Relaxed structures from a DFT study of an adlayer of NH2 on Si-terminated tetragonal WSi2(112)

They can include metastable forms and reference structures, such as a clean host or a free molecule. Learned potentials proposed many of the starting structures, and made any amorphous part.

A slab (H34N17Si60W24), relaxed in rev-vdW-DF2 with the first 48 atoms held:
135
Lattice="12.8777 0 0 -3.2607 9.6582 0 0 0 25" pbc="T T F"
Si 3.079 3.092 6
Si 9.518 3.092 6
Si -0.154 6.311 6
Si 6.285 6.311 6
Si 3.051 9.531 6
Si 9.49 9.531 6
Si 5.51 2.3 6.67
Si 11.949 2.3 6.67
Si 2.276 5.519 6.67
Si 8.715 5.519 6.67
Si -0.957 8.739 6.67
Si 5.482 8.739 6.67
W 1.479 1.485 7.322
W 7.918 1.485 7.322
W 4.685 4.705 7.322
W 11.124 4.705 7.322
W 1.451 7.924 7.322
W 7.89 7.924 7.322
Si 3.887 0.671 7.973
Si 10.326 0.671 7.973
Si 0.654 3.89 7.973
Si 7.093 3.89 7.973
Si 3.86 7.109 7.973
Si 10.299 7.109 7.973
Si 3.085 3.098 8.643
Si 9.524 3.098 8.643
Si -0.148 6.317 8.643
Si 6.29 6.317 8.643
Si 3.057 9.537 8.643
Si 9.496 9.537 8.643
W 5.493 2.283 9.294
W 11.932 2.283 9.294
W 2.26 5.503 9.294
W 8.699 5.503 9.294
W -0.973 8.722 9.294
W 5.465 8.722 9.294
Si 1.462 1.468 9.946
Si 7.901 1.468 9.946
Si 4.668 4.688 9.946
Si 11.107 4.688 9.946
Si 1.435 7.907 9.946
Si 7.874 7.907 9.946
Si 3.893 0.676 10.616
Si 10.332 0.676 10.616
Si 0.66 3.896 10.616
Si 7.099 3.896 10.616
Si 3.866 7.115 10.616
Si 10.304 7.115 10.616
W 3.072 3.071 11.221
W 9.514 3.07 11.229
W 6.262 6.301 11.22
W 3.04 9.518 11.248
W 9.475 9.522 11.238
W -0.178 6.308 11.265
Si 5.405 8.742 11.925
Si 2.272 5.497 12.003
Si 8.703 5.479 11.98
Si -1.04 8.735 12.046
Si 5.535 2.242 12.05
Si 11.974 2.234 12.08
Si 1.54 1.532 12.536
Si 7.961 1.531 12.533
Si 1.452 7.932 12.633
Si 7.873 7.902 12.596
Si 4.668 4.686 12.676
Si 11.103 4.698 12.693
W 10.322 0.647 13.204
W 3.95 0.689 13.227
W 7.125 3.948 13.204
W 0.702 3.95 13.249
W 3.893 7.136 13.186
W 10.236 7.149 13.223
Si 3.111 3.088 13.741
Si 6.321 6.308 13.729
Si 9.512 3.093 13.761
Si -0.077 6.309 13.769
Si 5.718 8.541 14.505
Si 2.718 8.984 14.456
Si 8.952 8.997 14.54
H 7.591 1.229 14.725
H 0.897 1.362 14.698
Si -1.169 8.025 14.938
Si 5.219 1.787 15.071
Si 11.439 1.817 15.075
N -0.257 9.549 15.114
N -0.449 3.336 15.193
N 6.069 3.347 15.16
N 3.357 6.022 15.169
N 9.559 6.048 15.153
N 6.806 0.826 15.274
N 0.197 0.861 15.281
Si 8.124 4.933 15.328
H 5.464 4.13 15.415
H -1.018 4.158 15.399
Si 1.926 4.854 15.387
H 4.224 5.533 15.41
H 10.37 5.487 15.428
H 2.503 0.625 15.622
H 0.555 9.282 15.724
H 6.752 3.232 15.941
H 9.386 6.747 15.885
H 3.243 6.75 15.885
H 0.235 3.228 15.967
N 2.117 8.53 16.124
H 7.22 0.573 16.183
H 0.56 0.747 16.235
N 8.507 8.464 16.229
H 0.141 6.28 16.327
H 1.699 7.602 16.302
N 5.428 8.543 16.281
N 6.98 5.832 16.395
H 7.235 6.831 16.429
H 3.001 2.891 16.496
H 9.306 3.11 16.47
N 2.269 3.606 16.61
N 8.53 3.759 16.62
N 0.995 5.802 16.607
H 5.099 7.627 16.605
N 10.802 1.646 16.718
N 4.563 1.74 16.731
N -1.422 7.766 16.691
H 8.071 9.28 16.683
H 9.391 8.356 16.752
H 6.285 8.723 16.809
H 9.861 1.29 16.875
H 2.789 8.714 16.873
H 4.496 0.806 17.14
H -1.782 6.887 17.06
H -0.68 8.1 17.31
H 5.078 2.333 17.386
H 6.934 5.493 17.362
H 11.154 2.166 17.521
H 0.834 5.338 17.502
H 2.326 3.933 17.578
H 8.598 4.144 17.564

A slab (H34N17Si60W24), relaxed in rev-vdW-DF2 with the first 48 atoms held:
135
Lattice="12.8777 0 0 -3.2607 9.6582 0 0 0 25" pbc="T T F"
Si 3.079 3.092 6
Si 9.518 3.092 6
Si -0.154 6.311 6
Si 6.285 6.311 6
Si 3.051 9.531 6
Si 9.49 9.531 6
Si 5.51 2.3 6.67
Si 11.949 2.3 6.67
Si 2.276 5.519 6.67
Si 8.715 5.519 6.67
Si -0.957 8.739 6.67
Si 5.482 8.739 6.67
W 1.479 1.485 7.322
W 7.918 1.485 7.322
W 4.685 4.705 7.322
W 11.124 4.705 7.322
W 1.451 7.924 7.322
W 7.89 7.924 7.322
Si 3.887 0.671 7.973
Si 10.326 0.671 7.973
Si 0.654 3.89 7.973
Si 7.093 3.89 7.973
Si 3.86 7.109 7.973
Si 10.299 7.109 7.973
Si 3.085 3.098 8.643
Si 9.524 3.098 8.643
Si -0.148 6.317 8.643
Si 6.29 6.317 8.643
Si 3.057 9.537 8.643
Si 9.496 9.537 8.643
W 5.493 2.283 9.294
W 11.932 2.283 9.294
W 2.26 5.503 9.294
W 8.699 5.503 9.294
W -0.973 8.722 9.294
W 5.465 8.722 9.294
Si 1.462 1.468 9.946
Si 7.901 1.468 9.946
Si 4.668 4.688 9.946
Si 11.107 4.688 9.946
Si 1.435 7.907 9.946
Si 7.874 7.907 9.946
Si 3.893 0.676 10.616
Si 10.332 0.676 10.616
Si 0.66 3.896 10.616
Si 7.099 3.896 10.616
Si 3.866 7.115 10.616
Si 10.304 7.115 10.616
W 3.063 3.075 11.231
W 9.512 3.065 11.251
W -0.177 6.31 11.269
W 6.271 6.309 11.255
W 3.043 9.511 11.257
W 9.472 9.52 11.251
Si 5.417 8.729 11.896
Si 5.512 2.23 12.03
Si 2.263 5.499 12.005
Si 8.702 5.472 11.978
Si -1.039 8.742 12.038
Si 11.97 2.234 12.075
Si 1.53 1.529 12.546
Si 7.936 1.512 12.529
Si 4.651 4.675 12.646
Si 1.452 7.934 12.629
Si 7.872 7.895 12.57
Si 11.109 4.704 12.662
W 10.315 0.631 13.212
W 3.944 0.688 13.229
W 7.112 3.916 13.156
W 3.927 7.155 13.23
W 10.241 7.161 13.215
W 0.684 3.956 13.261
Si 3.092 3.1 13.758
Si 9.519 3.069 13.775
Si 6.246 6.221 13.832
Si -0.079 6.319 13.773
Si 2.696 9.038 14.448
Si 5.538 8.723 14.469
Si 8.954 9.023 14.495
H 0.842 1.402 14.731
H 7.519 1.365 14.747
Si -1.169 8.047 14.923
Si 5.17 1.825 15.071
Si 11.382 1.834 15.093
N 5.997 3.401 15.129
Si 8.279 4.887 15.109
N 9.673 6.028 15.127
N -0.273 9.572 15.121
N -0.475 3.334 15.205
H 5.277 4.122 15.218
N 3.293 6.046 15.175
N 0.157 0.871 15.31
N 6.768 0.901 15.298
H -1.035 4.157 15.426
Si 1.852 4.88 15.396
H 4.121 5.491 15.398
H 10.499 5.467 15.357
H 2.474 0.652 15.608
N 7.031 6.197 15.632
H 0.536 9.311 15.737
H 9.505 6.673 15.905
H 3.206 6.753 15.917
H 0.208 3.215 15.979
H 6.625 3.425 15.962
H 7.472 7.104 15.979
N 2.116 8.569 16.127
H 7.189 0.683 16.211
N 8.482 8.478 16.209
H 0.542 0.737 16.253
H 6.346 5.885 16.331
H 0.123 6.358 16.342
H 1.702 7.647 16.329
N 5.405 8.67 16.269
H 2.952 2.938 16.519
N 2.217 3.65 16.633
N 0.947 5.837 16.633
H 4.805 7.927 16.64
N 4.514 1.796 16.736
N 10.651 1.791 16.707
N 8.337 4.021 16.668
N -1.461 7.798 16.686
H 9.362 8.347 16.737
H 8.04 9.287 16.665
H 9.085 3.32 16.755
H 6.297 8.62 16.762
H 9.845 1.189 16.874
H 2.711 8.833 16.914
H -1.734 6.889 17.061
H 4.409 0.87 17.151
H -0.741 8.183 17.301
H 5.054 2.369 17.39
H 8.316 4.602 17.509
H 0.733 5.341 17.499
H 11.158 2.008 17.565
H 2.274 3.987 17.597

A slab (H34N17Si60W24), relaxed in rev-vdW-DF2 with the first 48 atoms held:
135
Lattice="12.8777 0 0 -3.2607 9.6582 0 0 0 25" pbc="T T F"
Si 3.079 3.092 6
Si 9.518 3.092 6
Si -0.154 6.311 6
Si 6.285 6.311 6
Si 3.051 9.531 6
Si 9.49 9.531 6
Si 5.51 2.3 6.67
Si 11.949 2.3 6.67
Si 2.276 5.519 6.67
Si 8.715 5.519 6.67
Si -0.957 8.739 6.67
Si 5.482 8.739 6.67
W 1.479 1.485 7.322
W 7.918 1.485 7.322
W 4.685 4.705 7.322
W 11.124 4.705 7.322
W 1.451 7.924 7.322
W 7.89 7.924 7.322
Si 3.887 0.671 7.973
Si 10.326 0.671 7.973
Si 0.654 3.89 7.973
Si 7.093 3.89 7.973
Si 3.86 7.109 7.973
Si 10.299 7.109 7.973
Si 3.085 3.098 8.643
Si 9.524 3.098 8.643
Si -0.148 6.317 8.643
Si 6.29 6.317 8.643
Si 3.057 9.537 8.643
Si 9.496 9.537 8.643
W 5.493 2.283 9.294
W 11.932 2.283 9.294
W 2.26 5.503 9.294
W 8.699 5.503 9.294
W -0.973 8.722 9.294
W 5.465 8.722 9.294
Si 1.462 1.468 9.946
Si 7.901 1.468 9.946
Si 4.668 4.688 9.946
Si 11.107 4.688 9.946
Si 1.435 7.907 9.946
Si 7.874 7.907 9.946
Si 3.893 0.676 10.616
Si 10.332 0.676 10.616
Si 0.66 3.896 10.616
Si 7.099 3.896 10.616
Si 3.866 7.115 10.616
Si 10.304 7.115 10.616
W 9.505 3.068 11.232
W 6.265 6.301 11.223
W 9.476 9.516 11.246
W 3.079 3.079 11.305
W -0.177 6.309 11.275
W 3.037 9.52 11.261
Si 5.409 8.749 11.92
Si 2.268 5.495 11.993
Si 8.697 5.479 11.979
Si 5.524 2.233 12.071
Si 11.932 2.233 12.058
Si -1.038 8.711 12.053
Si 1.468 1.465 12.485
Si 7.955 1.52 12.531
Si 4.705 4.724 12.58
Si 1.448 7.92 12.601
Si 7.88 7.904 12.585
Si 11.071 4.7 12.665
W 10.319 0.636 13.218
W 0.662 3.944 13.213
W 7.11 3.948 13.203
W 3.902 7.139 13.154
W 10.237 7.138 13.249
W 3.936 0.683 13.273
Si 6.324 6.304 13.725
Si 9.494 3.086 13.765
Si -0.09 6.309 13.775
Si 2.838 2.837 13.881
Si 2.731 8.98 14.394
Si 5.741 8.503 14.505
Si 8.951 8.986 14.549
H 7.657 1.171 14.735
H 0.895 1.361 14.724
Si -1.157 7.967 14.982
Si 5.279 1.72 15.095
Si 11.417 1.79 15.091
H -1.25 4.116 15.114
Si 1.882 4.996 15.139
N 3.357 6.071 15.109
N 6.058 3.317 15.151
N -0.553 3.364 15.155
N 9.534 6.039 15.178
N -0.254 9.5 15.166
N 6.853 0.785 15.272
N 0.191 0.873 15.314
Si 8.105 4.918 15.325
H 5.47 4.113 15.403
H 4.205 5.577 15.406
H 10.343 5.5 15.5
H 2.468 0.548 15.672
N 2.795 3.483 15.764
H 3.222 6.831 15.787
H 0.568 9.258 15.769
H 6.75 3.227 15.93
H 9.322 6.754 15.889
H -0.044 3.515 16.04
N 2.119 8.485 16.082
H 7.246 0.475 16.172
H 2.095 2.854 16.181
H 1.621 7.595 16.158
N 8.527 8.449 16.248
H 0.536 0.729 16.27
N 5.415 8.485 16.286
H 9.276 3.082 16.438
H 3.607 3.373 16.401
N 6.957 5.79 16.427
H 7.189 6.795 16.441
N 8.5 3.722 16.614
H 5.198 7.534 16.605
N 1.053 5.336 16.67
H 0.298 6.024 16.707
N -1.346 7.644 16.73
H 8.072 9.245 16.718
N 10.811 1.615 16.757
N 4.717 1.726 16.814
H 9.412 8.343 16.77
H 2.799 8.554 16.845
H 6.239 8.759 16.827
H 9.847 1.315 16.894
H -1.766 6.798 17.11
H 4.437 0.814 17.181
H 5.464 2.062 17.43
H 6.984 5.468 17.401
H -0.663 8.026 17.384
H 11.108 2.235 17.512
H 1.594 5.337 17.536
H 8.591 4.097 17.561

A slab (H40N20Si60W24), relaxed in rev-vdW-DF2 with the first 48 atoms held:
144
Lattice="12.8777 0 0 -3.2607 9.6582 0 0 0 25" pbc="T T F"
Si 3.079 3.092 6
Si 9.518 3.092 6
Si -0.154 6.311 6
Si 6.285 6.311 6
Si 3.051 9.531 6
Si 9.49 9.531 6
Si 5.51 2.3 6.67
Si 11.949 2.3 6.67
Si 2.276 5.519 6.67
Si 8.715 5.519 6.67
Si -0.957 8.739 6.67
Si 5.482 8.739 6.67
W 1.479 1.485 7.322
W 7.918 1.485 7.322
W 4.685 4.705 7.322
W 11.124 4.705 7.322
W 1.451 7.924 7.322
W 7.89 7.924 7.322
Si 3.887 0.671 7.973
Si 10.326 0.671 7.973
Si 0.654 3.89 7.973
Si 7.093 3.89 7.973
Si 3.86 7.109 7.973
Si 10.299 7.109 7.973
Si 3.085 3.098 8.643
Si 9.524 3.098 8.643
Si -0.148 6.317 8.643
Si 6.29 6.317 8.643
Si 3.057 9.537 8.643
Si 9.496 9.537 8.643
W 5.493 2.283 9.294
W 11.932 2.283 9.294
W 2.26 5.503 9.294
W 8.699 5.503 9.294
W -0.973 8.722 9.294
W 5.465 8.722 9.294
Si 1.462 1.468 9.946
Si 7.901 1.468 9.946
Si 4.668 4.688 9.946
Si 11.107 4.688 9.946
Si 1.435 7.907 9.946
Si 7.874 7.907 9.946
Si 3.893 0.676 10.616
Si 10.332 0.676 10.616
Si 0.66 3.896 10.616
Si 7.099 3.896 10.616
Si 3.866 7.115 10.616
Si 10.304 7.115 10.616
W 3.082 3.07 11.207
W -0.17 6.307 11.221
W 6.273 6.284 11.215
W 3.028 9.519 11.244
W 9.526 3.078 11.254
W 9.459 9.564 11.344
Si 5.392 8.729 11.892
Si 2.281 5.508 11.963
Si -1.005 8.702 12.028
Si 5.52 2.207 12.101
Si 8.724 5.392 12.11
Si 11.879 2.318 12.172
Si 7.959 1.54 12.479
Si 1.519 1.572 12.501
Si 11.208 4.767 12.516
Si 7.851 7.847 12.505
Si 4.688 4.67 12.646
Si 1.412 7.888 12.606
W 0.752 4.003 13.226
W 3.899 7.098 13.152
W 10.293 7.117 13.24
W 10.235 0.638 13.291
W 3.863 0.654 13.257
W 7.114 3.896 13.361
Si 3.127 3.061 13.684
Si 6.333 6.335 13.691
Si -0.104 6.357 13.774
Si 9.411 9.349 13.902
Si 5.483 8.533 14.41
Si 2.565 8.809 14.425
H 7.335 1.001 14.496
H 10.574 4.354 14.495
Si 8.967 2.514 14.596
H 1.141 1.574 14.702
N 0.319 1.037 15.02
N 7.994 9.16 15.02
Si 5.138 1.64 15.129
Si 11.646 2.212 15.093
H 5.036 3.905 15.059
H 7.622 8.203 15.08
N 6.627 0.627 15.153
N 5.847 3.284 15.207
N 10.349 3.579 15.15
N 3.562 6.011 15.179
N 9.262 6.36 15.172
N -0.369 9.385 15.207
N -0.019 3.513 15.306
Si 2.269 4.743 15.323
Si -1.528 7.984 15.405
Si 7.882 5.192 15.534
H 4.473 5.674 15.517
H 8.951 7.225 15.625
H -0.446 4.352 15.71
H 0.488 9.059 15.685
H 2.535 0.505 15.771
H 10.022 6.04 15.803
H 3.307 6.788 15.815
H 11.201 0.033 15.918
H 0.527 0.56 15.946
H 0.732 3.188 15.944
H 7.113 0.416 16.025
H 6.22 3.539 16.132
H 10.162 4.018 16.077
N 2.181 8.275 16.105
H 3.222 2.613 16.242
N 5.399 8.596 16.2
N 8.596 2.011 16.319
H 6.107 6.782 16.287
H 1.535 7.501 16.289
H 8.775 1.013 16.456
N 2.598 3.383 16.467
N 6.575 5.904 16.521
H -0.071 6.337 16.486
N -1.038 6.704 16.521
H 7.64 2.181 16.633
H 4.618 8.174 16.707
N 11.328 1.616 16.773
N 1.45 5.584 16.757
N -2.483 8.828 16.818
H 6.184 8.81 16.814
H 2.149 8.977 16.848
N 4.782 1.418 16.894
H 9.439 8.529 17.027
N 8.696 4.583 17.063
H 3.957 0.917 17.221
H 10.523 2.026 17.249
H 8.739 3.588 17.294
H 0.934 4.909 17.331
H 12.146 1.576 17.384
H 2.169 5.968 17.38
H 4.881 2.256 17.469
H 2.708 3.615 17.456
H 6.646 5.811 17.535
H -1.309 6.801 17.501
H -1.957 8.712 17.688
H 8.513 5.152 17.89

A slab (H40N20Si60W24), relaxed in rev-vdW-DF2 with the first 48 atoms held:
144
Lattice="12.8777 0 0 -3.2607 9.6582 0 0 0 25" pbc="T T F"
Si 3.079 3.092 6
Si 9.518 3.092 6
Si -0.154 6.311 6
Si 6.285 6.311 6
Si 3.051 9.531 6
Si 9.49 9.531 6
Si 5.51 2.3 6.67
Si 11.949 2.3 6.67
Si 2.276 5.519 6.67
Si 8.715 5.519 6.67
Si -0.957 8.739 6.67
Si 5.482 8.739 6.67
W 1.479 1.485 7.322
W 7.918 1.485 7.322
W 4.685 4.705 7.322
W 11.124 4.705 7.322
W 1.451 7.924 7.322
W 7.89 7.924 7.322
Si 3.887 0.671 7.973
Si 10.326 0.671 7.973
Si 0.654 3.89 7.973
Si 7.093 3.89 7.973
Si 3.86 7.109 7.973
Si 10.299 7.109 7.973
Si 3.085 3.098 8.643
Si 9.524 3.098 8.643
Si -0.148 6.317 8.643
Si 6.29 6.317 8.643
Si 3.057 9.537 8.643
Si 9.496 9.537 8.643
W 5.493 2.283 9.294
W 11.932 2.283 9.294
W 2.26 5.503 9.294
W 8.699 5.503 9.294
W -0.973 8.722 9.294
W 5.465 8.722 9.294
Si 1.462 1.468 9.946
Si 7.901 1.468 9.946
Si 4.668 4.688 9.946
Si 11.107 4.688 9.946
Si 1.435 7.907 9.946
Si 7.874 7.907 9.946
Si 3.893 0.676 10.616
Si 10.332 0.676 10.616
Si 0.66 3.896 10.616
Si 7.099 3.896 10.616
Si 3.866 7.115 10.616
Si 10.304 7.115 10.616
W 3.081 3.071 11.214
W -0.17 6.305 11.225
W 6.272 6.283 11.216
W 3.029 9.52 11.241
W 9.528 3.078 11.257
W 9.458 9.563 11.339
Si 5.396 8.727 11.888
Si 2.285 5.508 11.964
Si -1.008 8.697 12.023
Si 5.513 2.213 12.086
Si 8.727 5.398 12.103
Si 11.882 2.319 12.168
Si 7.954 1.539 12.471
Si 1.52 1.573 12.503
Si 11.207 4.766 12.525
Si 7.852 7.845 12.5
Si 1.417 7.893 12.614
Si 4.689 4.663 12.689
W 3.855 0.648 13.237
W 0.756 4.001 13.23
W 3.897 7.106 13.155
W 10.29 7.12 13.241
W 10.233 0.641 13.287
W 7.115 3.901 13.341
Si 3.137 3.065 13.701
Si 6.325 6.356 13.689
Si -0.098 6.36 13.777
Si 9.395 9.346 13.897
Si 5.441 8.58 14.412
Si 2.57 8.826 14.443
H 7.277 1.066 14.471
Si 8.991 2.537 14.55
H 10.618 4.37 14.547
H 1.122 1.571 14.692
N 0.305 1.029 15.015
N 7.978 9.153 15.024
N 6.598 0.667 15.142
Si 5.096 1.69 15.078
Si 11.648 2.208 15.104
H 7.594 8.199 15.074
N 6.012 3.216 15.244
N 10.36 3.582 15.174
N 3.549 6.03 15.17
N 9.247 6.373 15.186
N -0.369 9.394 15.199
N -0.004 3.502 15.311
Si 2.251 4.778 15.322
Si -1.516 7.986 15.393
Si 7.832 5.244 15.482
H 4.455 5.655 15.478
H 5.488 4.001 15.643
H 8.962 7.254 15.625
H 2.513 0.529 15.727
H -0.428 4.338 15.723
H 0.484 9.102 15.698
H 10.033 6.052 15.787
H 3.333 6.797 15.831
H 11.171 0.004 15.926
H 0.52 0.535 15.936
H 6.754 2.951 15.931
H 0.748 3.174 15.946
H 7.074 0.629 16.045
H 10.097 3.992 16.099
N 2.201 8.291 16.122
N 5.406 8.526 16.195
N 8.486 2.064 16.26
H 3.342 2.758 16.292
H 6.05 6.776 16.32
H 1.534 7.529 16.278
H 8.817 1.121 16.466
N 2.625 3.45 16.489
N 6.481 5.854 16.491
H -0.118 6.319 16.488
N -1.084 6.699 16.533
N 1.407 5.614 16.745
H 4.518 8.344 16.67
N 4.708 1.403 16.828
N 11.354 1.625 16.806
N -2.468 8.861 16.823
H 2.066 9.048 16.803
H 6.081 8.992 16.8
H 8.925 2.689 16.936
N 8.701 4.64 17.08
H 9.512 8.463 17.112
H 3.791 1.13 17.174
H 12.213 1.423 17.322
H 0.927 4.922 17.329
H 10.754 2.201 17.393
H 2.115 6.03 17.359
H 5.107 2.086 17.474
H 2.728 3.733 17.466
H 6.605 5.757 17.501
H -1.295 6.872 17.519
H 8.944 5.494 17.596
H 8.048 4.137 17.692
H -1.873 8.833 17.656

A slab (H40N20Si60W24), relaxed in rev-vdW-DF2 with the first 48 atoms held:
144
Lattice="12.8777 0 0 -3.2607 9.6582 0 0 0 25" pbc="T T F"
Si 3.079 3.092 6
Si 9.518 3.092 6
Si -0.154 6.311 6
Si 6.285 6.311 6
Si 3.051 9.531 6
Si 9.49 9.531 6
Si 5.51 2.3 6.67
Si 11.949 2.3 6.67
Si 2.276 5.519 6.67
Si 8.715 5.519 6.67
Si -0.957 8.739 6.67
Si 5.482 8.739 6.67
W 1.479 1.485 7.322
W 7.918 1.485 7.322
W 4.685 4.705 7.322
W 11.124 4.705 7.322
W 1.451 7.924 7.322
W 7.89 7.924 7.322
Si 3.887 0.671 7.973
Si 10.326 0.671 7.973
Si 0.654 3.89 7.973
Si 7.093 3.89 7.973
Si 3.86 7.109 7.973
Si 10.299 7.109 7.973
Si 3.085 3.098 8.643
Si 9.524 3.098 8.643
Si -0.148 6.317 8.643
Si 6.29 6.317 8.643
Si 3.057 9.537 8.643
Si 9.496 9.537 8.643
W 5.493 2.283 9.294
W 11.932 2.283 9.294
W 2.26 5.503 9.294
W 8.699 5.503 9.294
W -0.973 8.722 9.294
W 5.465 8.722 9.294
Si 1.462 1.468 9.946
Si 7.901 1.468 9.946
Si 4.668 4.688 9.946
Si 11.107 4.688 9.946
Si 1.435 7.907 9.946
Si 7.874 7.907 9.946
Si 3.893 0.676 10.616
Si 10.332 0.676 10.616
Si 0.66 3.896 10.616
Si 7.099 3.896 10.616
Si 3.866 7.115 10.616
Si 10.304 7.115 10.616
W 3.08 3.069 11.22
W -0.169 6.308 11.235
W 6.282 6.287 11.225
W 3.028 9.518 11.244
W 9.557 3.065 11.383
W 9.449 9.579 11.368
Si 2.279 5.513 11.944
Si 5.397 8.716 11.883
Si 8.703 5.449 12.046
Si -1.004 8.691 12.028
Si 5.482 2.214 12.054
Si 11.934 2.299 12.195
Si 7.892 1.456 12.451
Si 1.542 1.573 12.503
Si 11.235 4.777 12.525
Si 7.862 7.86 12.522
Si 4.649 4.683 12.643
Si 1.423 7.89 12.627
W 3.89 7.11 13.144
W 10.289 7.099 13.248
W 3.867 0.642 13.261
W 7.075 3.918 13.283
W 0.778 4.009 13.26
W 10.244 0.573 13.356
Si 3.147 3.073 13.712
Si 6.337 6.329 13.697
Si -0.073 6.368 13.8
Si 9.483 9.323 13.907
Si 9.238 3.016 13.955
Si 5.508 8.441 14.404
Si 2.649 8.921 14.39
H 7.22 1.345 14.48
H 1.344 1.455 14.729
H 10.964 4.59 14.704
N 0.451 1.021 15.017
Si 11.942 2.313 14.991
N 10.565 3.694 15.036
N 8.055 9.177 15.031
N 9.326 1.595 15.096
Si 5.065 1.7 15.102
H 7.692 8.218 15.13
N 6.646 0.8 15.164
N 5.886 3.295 15.2
N 3.605 6.081 15.173
N 9.255 6.244 15.229
N -0.334 9.315 15.232
H 5.179 4.027 15.295
Si 2.314 4.824 15.324
H 8.529 1.058 15.392
N 0.199 3.584 15.434
Si 7.845 5.092 15.444
Si -1.489 7.905 15.401
H 4.517 5.748 15.511
H 8.914 7.104 15.667
H 0.551 8.997 15.654
H 2.597 0.423 15.829
H 3.366 6.867 15.803
H 11.279 0.021 15.927
H 0.572 0.5 15.944
H 9.972 1.59 15.907
H -0.264 4.387 15.87
H 10.027 5.955 15.861
H 10.138 3.863 15.969
H 7.088 0.675 16.081
H 0.942 3.23 16.071
H 6.452 3.323 16.064
N 2.299 8.37 16.09
H 1.64 7.597 16.228
N 5.432 8.544 16.188
H 3.385 2.796 16.343
H 6.307 6.809 16.444
N 2.736 3.549 16.541
N 6.696 5.865 16.561
H -0.071 6.331 16.558
N -1.074 6.61 16.559
N 11.465 1.8 16.741
H 8.463 2.981 16.678
H 4.537 8.356 16.65
N 8.449 3.994 16.788
N 1.496 5.7 16.757
N -2.47 8.799 16.827
H 2.138 9.104 16.79
H 6.045 9.126 16.758
N 4.731 1.43 16.873
H 9.567 8.309 17.148
H 3.839 1.076 17.214
H 12.228 1.342 17.248
H 11.154 2.588 17.317
H 2.224 6.147 17.324
H 1.064 5.017 17.388
H 5.016 2.192 17.491
H 2.893 3.869 17.499
H 6.706 5.608 17.549
H -1.339 6.785 17.532
H -1.847 8.815 17.642
H 8.231 4.235 17.754

A slab (H40N20Si60W24), relaxed in rev-vdW-DF2 with the first 48 atoms held:
144
Lattice="12.8777 0 0 -3.2607 9.6582 0 0 0 25" pbc="T T F"
Si 3.079 3.092 6
Si 9.518 3.092 6
Si -0.154 6.311 6
Si 6.285 6.311 6
Si 3.051 9.531 6
Si 9.49 9.531 6
Si 5.51 2.3 6.67
Si 11.949 2.3 6.67
Si 2.276 5.519 6.67
Si 8.715 5.519 6.67
Si -0.957 8.739 6.67
Si 5.482 8.739 6.67
W 1.479 1.485 7.322
W 7.918 1.485 7.322
W 4.685 4.705 7.322
W 11.124 4.705 7.322
W 1.451 7.924 7.322
W 7.89 7.924 7.322
Si 3.887 0.671 7.973
Si 10.326 0.671 7.973
Si 0.654 3.89 7.973
Si 7.093 3.89 7.973
Si 3.86 7.109 7.973
Si 10.299 7.109 7.973
Si 3.085 3.098 8.643
Si 9.524 3.098 8.643
Si -0.148 6.317 8.643
Si 6.29 6.317 8.643
Si 3.057 9.537 8.643
Si 9.496 9.537 8.643
W 5.493 2.283 9.294
W 11.932 2.283 9.294
W 2.26 5.503 9.294
W 8.699 5.503 9.294
W -0.973 8.722 9.294
W 5.465 8.722 9.294
Si 1.462 1.468 9.946
Si 7.901 1.468 9.946
Si 4.668 4.688 9.946
Si 11.107 4.688 9.946
Si 1.435 7.907 9.946
Si 7.874 7.907 9.946
Si 3.893 0.676 10.616
Si 10.332 0.676 10.616
Si 0.66 3.896 10.616
Si 7.099 3.896 10.616
Si 3.866 7.115 10.616
Si 10.304 7.115 10.616
W 6.269 6.291 11.22
W 3.025 9.524 11.248
W 3.097 3.075 11.302
W 9.512 3.077 11.254
W -0.157 6.306 11.264
W 9.46 9.544 11.354
Si 5.391 8.742 11.886
Si 2.287 5.48 11.957
Si -1.017 8.697 12.043
Si 5.489 2.213 12.125
Si 11.838 2.285 12.127
Si 8.722 5.395 12.109
Si 1.487 1.515 12.478
Si 7.946 1.541 12.476
Si 4.712 4.723 12.542
Si 11.177 4.729 12.502
Si 7.835 7.841 12.502
Si 1.438 7.923 12.53
W 3.877 7.129 13.14
W 0.716 3.944 13.162
W 3.861 0.63 13.295
W 10.217 0.622 13.311
W 10.306 7.098 13.281
W 7.107 3.909 13.351
Si 6.308 6.339 13.703
Si -0.151 6.367 13.761
Si 9.339 9.297 13.92
Si 2.762 2.783 14.062
H 7.235 1.031 14.445
Si 5.449 8.537 14.421
Si 2.507 8.828 14.438
H 10.535 4.322 14.487
Si 8.922 2.498 14.613
H 1.024 1.507 14.718
H 4.949 3.895 14.738
Si 1.785 5.435 14.805
N 0.217 0.965 15.048
Si 11.566 2.155 15.098
N 5.738 3.351 15.118
N 3.426 6.107 15.083
H 7.537 8.146 15.109
N 7.931 9.096 15.059
N 6.596 0.634 15.163
Si 5.13 1.68 15.187
N -0.069 3.451 15.211
N 10.307 3.557 15.152
N 9.255 6.371 15.21
N -0.392 9.401 15.236
H 4.108 5.409 15.392
Si -1.498 7.967 15.442
Si 7.883 5.18 15.549
H 2.333 0.528 15.61
H 8.918 7.254 15.604
H -0.497 4.266 15.655
H 0.731 3.135 15.776
H 3.342 6.819 15.831
N 2.7 2.736 15.864
H 9.986 6.061 15.875
H 0.377 9.287 15.905
H 7.191 0.399 15.965
H 0.421 0.479 15.97
H 5.929 3.807 16.025
H 7.884 9.617 15.96
H 10.102 4.005 16.079
H 1.383 7.597 16.242
N 2.166 8.25 16.151
N 5.329 8.608 16.217
N 8.518 2.059 16.344
H 5.951 6.584 16.28
H 2.985 1.948 16.439
H 2.5 3.571 16.434
H -0.068 6.218 16.447
H 8.705 1.074 16.552
H 7.552 2.256 16.606
N 1.57 5.191 16.6
N 6.55 5.808 16.564
N -0.924 6.75 16.592
H 4.565 8.134 16.705
N 11.266 1.624 16.796
H 6.146 8.71 16.818
H 1.998 8.991 16.838
N -2.468 8.779 16.853
N 4.895 1.443 16.983
N 8.782 4.635 17.084
H 0.81 4.735 17.1
H 2.053 5.844 17.217
H 9.604 8.262 17.215
H 10.492 2.07 17.29
H 12.086 1.52 17.395
H 8.655 3.676 17.415
H 5.756 1.187 17.475
H 4.506 2.244 17.481
H 6.675 5.805 17.576
H -1.088 6.892 17.588
H -1.834 8.903 17.649
H 8.676 5.301 17.853
